Relaxed structures from a DFT study of interstitial H in amorphous In-Ga-Zn oxide (In:Ga:Zn = 1:1:4)

They can include metastable forms and reference structures, such as a clean host or a free molecule. Learned potentials proposed many of the starting structures, and made any amorphous part.

A periodic cell (Ga12HIn12O84Zn48, charge -1), relaxed in HSE06:
157
Lattice="12.5053 0 0 0 12.5053 0 0 0 12.5053" pbc="T T T"
O 1.126 1.862 0.283
O 0.543 7.822 0.339
Zn 11.173 7.336 0.489
In 7.807 5.533 0.597
O 9.929 5.734 0.602
Zn 3.513 8.568 0.591
O 5.347 11.074 0.625
Ga 3.666 5.187 0.677
O 5.444 8.065 0.777
O 10.589 12.203 0.786
Zn 6.642 9.668 0.859
O 1.771 5.262 1.064
O 5.996 2.727 1.166
Ga 7.538 1.73 1.256
In 10.845 1.806 1.287
O 0.553 11.198 1.312
Zn 1.158 3.469 1.387
Zn 0.901 9.352 1.496
Zn 1.41 0.439 1.692
O 8.998 2.718 1.729
O 3.273 0.921 1.919
In 5.056 12.465 2.019
O 11.788 3.562 2.184
Zn 1.171 6.73 2.231
O 2.451 8.369 2.2
Zn 10.657 5.107 2.344
O 11.692 6.777 2.42
Zn 5.906 4.098 2.542
O 4.292 5.255 2.459
O 7.078 5.861 2.461
Zn 5.51 7.037 2.493
O 7.001 0.611 2.679
O 7.147 9.396 2.653
O 12.239 0.94 2.752
In 11.462 11.479 2.856
O 1.863 3.305 3.345
O 12.095 9.396 3.334
O 9.55 11.111 3.617
Zn 2.995 1.748 3.705
Zn 8.79 3.198 3.682
O 4.896 11.354 3.716
Ga 11.08 7.861 3.761
O 9.255 7.952 3.794
Ga 8.506 9.624 3.81
Zn 2.963 4.829 3.911
Zn 5.73 9.713 3.896
In 12.416 2.824 4.016
O 6.887 3.373 4.033
O 9.586 4.951 3.971
Zn 8.552 0.184 4.101
Zn 8.143 6.268 4.057
O 4.965 7.944 4.136
Zn 3.011 8.148 4.054
O 9.813 1.648 4.171
O 1.828 6.46 4.213
Zn 6.228 1.536 4.319
O 2.028 0.292 4.587
O 4.506 2.239 4.74
Zn 3.401 11.481 4.86
Zn 0.659 9.722 5.025
O 2.614 9.725 5.151
O 11.452 6.969 5.321
O 7.389 9.873 5.34
O 12.144 11.385 5.299
Zn 5.843 4.153 5.524
O 12.245 4.444 5.496
O 6.854 5.906 5.544
O 7.288 0.498 5.62
O 3.888 4.847 5.698
Ga 0.656 6.3 5.662
O 12.291 1.814 5.809
Zn 10.356 5.051 5.787
Ga 0.754 0.251 5.872
Zn 10.353 1.762 6.012
Zn 5.525 7.718 6.044
H 3.901 5.794 6.059
O 0.844 8.296 6.4
O 9.999 9.33 6.417
O 4.404 12.192 6.387
Zn 4.562 1.676 6.587
Zn 10.655 11.154 6.58
In 6.275 11.426 6.695
O 9.347 3.265 6.78
O 3.907 7.097 6.915
Zn 11.445 8.188 6.933
Ga 8.284 9.152 6.889
O 6.102 2.914 7.044
O 9.747 0.3 7.144
Zn 0.307 3.36 7.13
O 9.495 6.171 7.147
O 4.923 9.587 7.141
Ga 7.681 6.04 7.189
In 2.785 8.907 7.192
Zn 2.677 4.268 7.252
In 7.861 1.719 7.405
O 1.166 5.694 7.355
O 7.098 7.82 7.368
O 1.328 0.269 7.622
Zn 3.254 12.011 7.944
O 7.522 10.349 8.043
Zn 2.085 2.066 8.239
O 3.863 1.332 8.357
O 11.403 10.909 8.386
O 6.663 0.322 8.479
Zn 10.023 3.574 8.621
O 6.953 5.214 8.617
O 2.383 10.47 8.616
O 11.784 2.765 8.72
Zn 5.579 3.83 8.708
Zn 3.946 6.643 8.833
O 11.795 7.638 8.822
O 3.824 4.715 8.864
Ga 0.873 6.64 8.916
In 5.95 9.089 8.868
Zn 10.046 6.748 8.955
Zn 0.639 11.503 9.046
In 10.418 0.332 9.145
O 2.289 7.807 9.158
O 8.994 1.955 9.287
O 9.135 8.423 9.478
Zn 5.213 0.998 9.698
Zn 7.548 11.497 9.688
O 9.859 5.085 9.863
In 10.956 9.522 9.917
O 5.259 7.519 9.97
O 1.967 2.421 10.173
O 6.043 2.692 10.242
Zn 7.888 5.367 10.217
O 5.767 10.696 10.18
Zn 2.644 4.236 10.344
O 1.081 5.48 10.346
Zn 2.034 9.411 10.313
O 9.384 11.446 10.299
O 12.115 0.291 10.414
In 0.021 2.309 10.688
O 0.271 10.22 10.724
Zn 7.904 2.201 10.844
O 4.106 0.387 11.207
Ga 8.658 8.486 11.298
O 7.563 6.984 11.534
Ga 4.54 11.133 11.492
O 8.077 4.045 11.668
Zn 10.1 4.375 11.678
Ga 5.445 7.017 11.713
O 3.228 9.864 11.72
O 10.415 8.594 11.812
Zn 2.89 1.714 11.89
O 11.005 2.763 11.936
Zn 5.52 3.412 11.919
Zn 1.496 6.5 11.894
Zn 12.147 11.586 12.048
O 3.538 3.681 12.069
O 3.483 6.738 12.107
O 7.987 9.97 12.094
O 7.87 0.825 12.214
Zn 8.986 11.686 12.232
O 5.667 5.334 12.482

A periodic cell (Ga12In12O84Zn48), relaxed in r2SCAN:
156
Lattice="12.5053 0 0 0 12.5053 0 0 0 12.5053" pbc="T T T"
O 5.663 5.242 0.011
O 1.041 1.842 0.25
O 0.552 7.78 0.281
Zn 11.196 7.268 0.476
In 7.811 5.417 0.648
O 9.937 5.666 0.596
Zn 3.506 8.498 0.59
O 5.415 11.215 0.553
Ga 3.672 5.113 0.664
O 10.587 12.103 0.74
O 5.428 8.024 0.842
Zn 6.557 9.703 0.88
O 1.766 5.209 1.037
Ga 7.544 1.616 1.227
In 10.812 1.715 1.24
O 5.951 2.564 1.166
O 0.556 11.107 1.275
Zn 1.113 3.441 1.37
Zn 0.929 9.268 1.467
Zn 1.357 0.36 1.619
O 3.222 0.897 1.651
O 8.971 2.652 1.73
In 5.056 0.006 2.072
O 11.738 3.492 2.121
O 2.45 8.265 2.205
Zn 10.661 5.06 2.34
Zn 1.201 6.638 2.256
O 11.724 6.71 2.407
Zn 5.858 3.964 2.543
O 4.276 5.155 2.455
O 7.043 5.771 2.498
Zn 5.471 6.939 2.528
O 7.134 9.349 2.639
O 7.115 0.481 2.67
O 12.226 0.854 2.717
In 11.497 11.369 2.838
O 1.785 3.224 3.293
O 12.134 9.312 3.34
Zn 2.894 1.672 3.519
O 4.735 11.126 3.531
O 9.589 11.062 3.628
Zn 8.805 3.167 3.66
Ga 11.073 7.803 3.734
O 9.248 7.917 3.759
Ga 8.497 9.6 3.782
Zn 2.982 4.681 3.931
Zn 5.717 9.606 3.903
In 12.315 2.718 3.975
O 6.905 3.316 4.033
O 9.57 4.93 3.952
Zn 8.13 6.261 4.043
Zn 8.704 0.184 4.101
Zn 3.005 8.099 4.065
O 9.958 1.699 4.205
O 1.877 6.362 4.237
O 4.944 7.836 4.187
Zn 6.396 1.454 4.299
O 4.553 1.719 4.38
O 2.008 0.205 4.491
Zn 3.402 11.421 4.817
Zn 0.654 9.626 5.052
O 2.596 9.659 5.195
O 11.433 6.921 5.306
O 7.378 9.833 5.321
O 12.14 11.316 5.278
O 12.213 4.436 5.418
Zn 5.876 4.162 5.492
O 7.424 0.444 5.613
O 3.916 4.222 5.557
O 6.86 5.883 5.55
Ga 0.643 6.249 5.629
Ga 0.755 0.196 5.797
Zn 10.299 5.028 5.769
O 12.429 1.847 5.876
Zn 10.456 1.736 6.078
Zn 5.468 7.572 6.082
Zn 4.497 1.72 6.326
O 4.443 12.138 6.322
O 0.855 8.149 6.435
O 9.995 9.26 6.389
Zn 10.657 11.075 6.564
In 6.319 11.393 6.667
O 9.445 3.253 6.801
Zn 11.406 8.095 6.94
Ga 8.273 9.092 6.861
O 6.108 2.838 6.964
Zn 3.201 5.147 7.017
O 9.826 0.252 7.135
Zn 0.089 3.609 7.126
O 9.498 6.162 7.145
O 3.893 6.991 7.096
O 4.906 9.497 7.134
Ga 7.683 6.002 7.209
In 2.792 8.85 7.236
O 1.177 5.469 7.345
In 7.882 1.693 7.388
O 7.08 7.773 7.382
O 1.318 0.119 7.561
Zn 3.32 11.927 7.851
O 7.558 10.321 8.028
O 3.778 1.438 8.116
O 11.409 10.788 8.371
O 6.645 0.297 8.454
Zn 1.924 1.641 8.527
Zn 5.557 3.747 8.637
O 6.959 5.12 8.607
O 11.961 2.841 8.721
Zn 10.079 3.505 8.662
O 2.436 10.44 8.661
O 11.78 7.51 8.808
O 3.856 4.728 8.878
Ga 0.854 6.52 8.92
In 5.978 9.061 8.868
Zn 10.006 6.668 8.988
Zn 0.649 11.354 9.034
Zn 3.935 6.668 9.126
In 10.422 0.207 9.158
O 2.233 7.741 9.209
O 9.044 1.892 9.265
Zn 5.11 0.992 9.544
O 9.098 8.329 9.505
Zn 7.522 11.479 9.694
O 9.851 4.999 9.879
In 10.925 9.427 9.929
O 5.326 7.535 10.067
O 5.748 10.698 10.138
O 1.978 2.403 10.198
O 6.023 2.618 10.191
Zn 7.854 5.279 10.232
Zn 2.702 4.179 10.33
O 1.09 5.37 10.348
O 9.369 11.337 10.295
O 12.171 0.244 10.356
Zn 2.032 9.349 10.377
O 0.258 10.144 10.721
Zn 7.897 2.121 10.798
In 0.036 2.275 10.779
O 3.971 0.342 11.01
Ga 8.627 8.407 11.339
Ga 4.528 11.148 11.461
O 7.565 6.882 11.583
O 8.038 3.95 11.67
Zn 10.075 4.305 11.696
O 3.253 9.828 11.748
Ga 5.509 6.966 11.792
O 10.393 8.54 11.843
O 10.866 2.623 11.851
Zn 5.547 3.322 11.901
Zn 1.498 6.435 11.876
Zn 12.121 11.502 12.018
Zn 2.959 1.636 12.066
O 3.552 3.595 12.066
O 3.5 6.668 12.072
O 7.925 9.897 12.094
O 7.909 0.755 12.166
Zn 8.956 11.575 12.232
